Relaxed structures: R-3m PtCoO2(01-12) on Pnma MoO3(100)

4 cells of PtCoO2(01-12) on 5 of MoO3(100), with [4-3-11] along [02-1]; the film is strained by +4.7% and −1.0% in the plane and −1.2% along its normal. The learned potential PET-MAD placed the film on the substrate, for up to three pairs of terminations. DFT then relaxed up to 6 Å on each side of the interface, with the rest of the substrate held and the rest of the film rigid, and the same atoms of each slab alone.

The interface (20 Co, 30 Mo, 130 O and 20 Pt atoms), relaxed in r2SCAN+rVV10:
200
Lattice="-7.3737 3.9015 0 -3.6869 -7.8029 0 0 0 44.8" pbc="T T F"
O -10.141 -3.789 6.695
O -6.455 -3.789 6.695
O -2.768 -3.789 6.695
O -6.455 0.112 6.695
O -2.768 0.112 6.695
Mo -10.141 -3.619 8.351
Mo -6.454 -3.619 8.351
Mo -2.768 -3.619 8.351
Mo -6.454 0.282 8.351
Mo -2.768 0.282 8.351
O -6.456 -5.787 8.568
O -2.769 -5.787 8.568
O -6.456 -1.886 8.568
O -2.769 -1.886 8.568
O -6.456 2.015 8.568
O -8.299 -3.917 8.893
O -4.612 -3.917 8.893
O -8.299 -0.015 8.893
O -4.612 -0.015 8.893
O -0.925 -0.015 8.893
O -10.143 -3.9 10.729
O -6.456 -3.9 10.729
O -2.77 -3.9 10.729
O -6.456 0.001 10.729
O -2.77 0.001 10.729
O -4.614 -5.923 11.029
O -8.301 -2.022 11.029
O -4.614 -2.022 11.029
O -8.3 1.88 11.029
O -4.614 1.88 11.029
Mo -8.297 -4.194 11.257
Mo -4.61 -4.194 11.257
Mo -8.297 -0.292 11.257
Mo -4.61 -0.292 11.257
Mo -0.923 -0.292 11.257
O -8.296 -4.035 12.922
O -4.609 -4.035 12.922
O -8.296 -0.134 12.922
O -4.609 -0.134 12.922
O -0.922 -0.134 12.922
O -6.452 -5.986 13.517
O -10.139 -2.085 13.517
O -6.452 -2.085 13.517
O -2.765 -2.085 13.517
O -6.452 1.817 13.517
Mo -6.452 -6.152 15.183
Mo -10.139 -2.25 15.183
Mo -6.452 -2.25 15.183
Mo -2.765 -2.25 15.183
Mo -6.452 1.651 15.183
O -10.139 -3.984 15.405
O -6.452 -3.984 15.405
O -2.765 -3.984 15.405
O -6.452 -0.082 15.405
O -2.765 -0.082 15.405
O -4.609 -5.853 15.713
O -8.296 -1.951 15.713
O -4.609 -1.951 15.713
O -0.922 -1.951 15.713
O -4.609 1.95 15.713
O -6.452 -5.852 17.534
O -2.765 -5.852 17.534
O -6.452 -1.95 17.534
O -2.765 -1.95 17.534
O -6.452 1.951 17.534
O -8.296 -3.819 17.842
O -4.609 -3.819 17.842
O -8.296 0.082 17.842
O -4.609 0.082 17.842
O -0.922 0.082 17.842
Mo -4.609 -5.553 18.064
Mo -8.296 -1.651 18.064
Mo -4.609 -1.651 18.064
Mo -0.922 -1.651 18.064
Mo -4.609 2.25 18.064
O -4.609 -5.718 19.73
O -8.296 -1.817 19.73
O -4.609 -1.817 19.73
O -0.922 -1.817 19.73
O -4.609 2.085 19.73
O -10.139 -3.767 20.325
O -6.452 -3.767 20.325
O -2.765 -3.767 20.325
O -6.452 0.134 20.325
O -2.765 0.134 20.325
Mo -10.145 -3.601 21.986
Mo -6.435 -3.608 21.987
Mo -2.791 -3.621 21.988
Mo -6.46 0.28 21.99
Mo -2.752 0.285 21.982
O -6.447 -5.766 22.201
O -2.81 -5.753 22.208
O -6.402 -1.858 22.181
O -2.771 -1.868 22.217
O -6.458 2.033 22.193
O -8.286 -3.79 22.539
O -8.328 -0.033 22.536
O -4.603 -3.871 22.643
O -4.577 0.026 22.6
O -0.936 0.052 22.591
O -6.489 -0.033 24.235
O -10.131 -3.864 24.265
O -6.439 -3.853 24.315
O -0.989 -2.059 24.336
O -4.582 1.972 24.372
O -2.817 -3.891 24.483
O -2.679 0.048 24.601
Mo -8.283 -4.132 24.803
O -8.315 -2.026 24.843
Mo -0.832 -0.415 24.848
Mo -8.299 -0.262 24.797
Mo -4.603 -0.101 24.811
O -4.58 -1.852 24.89
Mo -4.667 -4.104 24.983
O -4.593 -5.845 25.057
O -4.929 0.519 26.389
O -7.695 3.079 26.441
O -8.264 -4.26 26.522
O -8.187 0.158 26.462
O -5.057 -3.718 26.634
O -10.147 -3.18 27.949
O -7.337 -2.258 27.894
O -4.567 -1.344 27.992
O -1.956 -0.298 28.046
Co -8.397 -3.782 28.325
Co -7.527 3.097 28.331
Co -5.591 -2.869 28.357
Co -2.885 -1.827 28.481
Pt -7.914 -0.475 28.511
Pt -5.157 0.462 28.492
Pt -6.105 -6.31 28.576
Pt -3.298 -5.344 28.578
O -5.741 2.412 28.822
O -6.643 -4.415 28.868
O -3.849 -3.456 28.928
O -8.485 1.449 28.881
O -8.541 -3.37 30.167
O -5.787 -2.399 30.173
O -0.252 -0.45 30.186
O -3.028 -1.43 30.265
Co -6.808 -3.948 30.67
Co -4.042 -2.984 30.706
Co -1.262 -1.997 30.691
Pt -9.074 -1.521 30.745
Pt -6.34 -0.544 30.713
Co -5.884 2.879 30.653
Pt -4.496 -6.405 30.757
Pt -3.609 0.423 30.761
O -7.834 -5.505 31.195
O -5.062 -4.537 31.207
O -2.28 -3.56 31.21
O -6.896 1.323 31.19
O -9.737 -4.445 32.494
O -6.974 -3.47 32.505
O -4.211 -2.496 32.523
O -1.439 -1.519 32.514
Co -7.991 -5.025 33.004
Co -5.226 -4.05 33.004
Co -2.46 -3.075 33.004
Pt -10.295 -2.586 33.004
Pt -7.53 -1.611 33.004
Pt -4.765 -0.636 33.004
Pt -1.999 0.34 33.004
Co -7.069 1.802 33.004
O -6.244 -5.598 33.5
O -3.479 -4.622 33.5
O -8.088 0.254 33.5
O -5.323 1.23 33.5
O -8.159 -4.544 34.81
O -5.394 -3.569 34.81
O -2.628 -2.593 34.81
O -7.237 2.284 34.81
Pt -4.107 -7.556 35.274
Co -6.414 -5.115 35.321
Co -3.648 -4.139 35.321
Pt -8.716 -2.679 35.274
Pt -5.951 -1.704 35.274
Pt -3.186 -0.728 35.274
Co -8.257 0.738 35.321
Co -5.492 1.713 35.321
O -4.665 -5.69 35.788
O -9.273 -0.814 35.788
O -6.508 0.162 35.788
O -3.743 1.137 35.788
O -6.569 -4.659 37.166
O -3.803 -3.683 37.166
O -8.412 1.193 37.166
O -5.647 2.169 37.166
Pt -9.898 -3.733 37.531
Pt -7.133 -2.758 37.531
Pt -4.368 -1.783 37.531
Pt -1.603 -0.807 37.531
Co -4.797 -5.319 37.587
Co -9.405 -0.442 37.587
Co -6.64 0.533 37.587
Co -3.875 1.509 37.587
O -3.071 -5.834 38.064
O -7.68 -0.957 38.064
O -4.915 0.018 38.064
O -2.15 0.994 38.064

The strained slab of R-3m PtCoO2(01-12) alone (20 Co, 40 O and 20 Pt atoms), relaxed in r2SCAN+rVV10:
80
Lattice="-7.3737 3.9015 0 -3.6869 -7.8029 0 0 0 24" pbc="T T F"
O -10.158 -3.245 6.925
O -7.392 -2.27 6.925
O -4.627 -1.294 6.924
O -1.862 -0.319 6.925
Co -8.431 -3.757 7.408
Co -5.666 -2.782 7.408
Co -2.901 -1.806 7.408
Co -7.51 3.071 7.408
Pt -6.098 -6.327 7.485
Pt -3.333 -5.351 7.485
Pt -7.941 -0.474 7.485
Pt -5.176 0.501 7.485
O -6.661 -4.416 7.853
O -3.896 -3.44 7.853
O -8.505 1.436 7.853
O -5.739 2.412 7.853
O -8.566 -3.382 9.215
O -5.801 -2.406 9.215
O -3.036 -1.431 9.215
O -0.271 -0.456 9.215
Pt -4.515 -6.41 9.732
Co -6.817 -3.966 9.677
Co -4.052 -2.991 9.677
Co -1.287 -2.015 9.677
Pt -9.124 -1.533 9.732
Pt -6.359 -0.557 9.732
Pt -3.594 0.418 9.732
Co -5.896 2.862 9.677
O -7.836 -5.523 10.193
O -5.071 -4.548 10.193
O -2.306 -3.572 10.193
O -6.915 1.305 10.193
O -9.752 -4.461 11.506
O -6.986 -3.485 11.506
O -4.221 -2.51 11.506
O -1.456 -1.535 11.506
Co -8.004 -5.04 12
Co -5.239 -4.065 12
Co -2.474 -3.09 12
Pt -10.309 -2.601 12
Pt -7.543 -1.626 12
Pt -4.778 -0.651 12
Pt -2.013 0.325 12
Co -7.083 1.787 12
O -6.258 -5.613 12.496
O -3.493 -4.638 12.496
O -8.102 0.239 12.496
O -5.336 1.215 12.496
O -8.173 -4.559 13.806
O -5.407 -3.584 13.806
O -2.642 -2.608 13.806
O -7.251 2.269 13.806
Pt -4.121 -7.571 14.27
Co -6.427 -5.13 14.317
Co -3.662 -4.154 14.317
Pt -8.73 -2.694 14.27
Pt -5.965 -1.719 14.27
Pt -3.199 -0.743 14.27
Co -8.271 0.723 14.317
Co -5.506 1.698 14.317
O -4.678 -5.705 14.784
O -9.287 -0.829 14.784
O -6.522 0.147 14.784
O -3.757 1.122 14.784
O -6.582 -4.674 16.162
O -3.817 -3.699 16.162
O -8.426 1.178 16.162
O -5.661 2.154 16.162
Pt -9.912 -3.748 16.527
Pt -7.147 -2.773 16.527
Pt -4.381 -1.798 16.527
Pt -1.616 -0.822 16.527
Co -4.811 -5.334 16.583
Co -9.419 -0.457 16.583
Co -6.654 0.518 16.583
Co -3.889 1.494 16.583
O -3.085 -5.849 17.06
O -7.694 -0.972 17.06
O -4.928 0.003 17.06
O -2.163 0.979 17.06
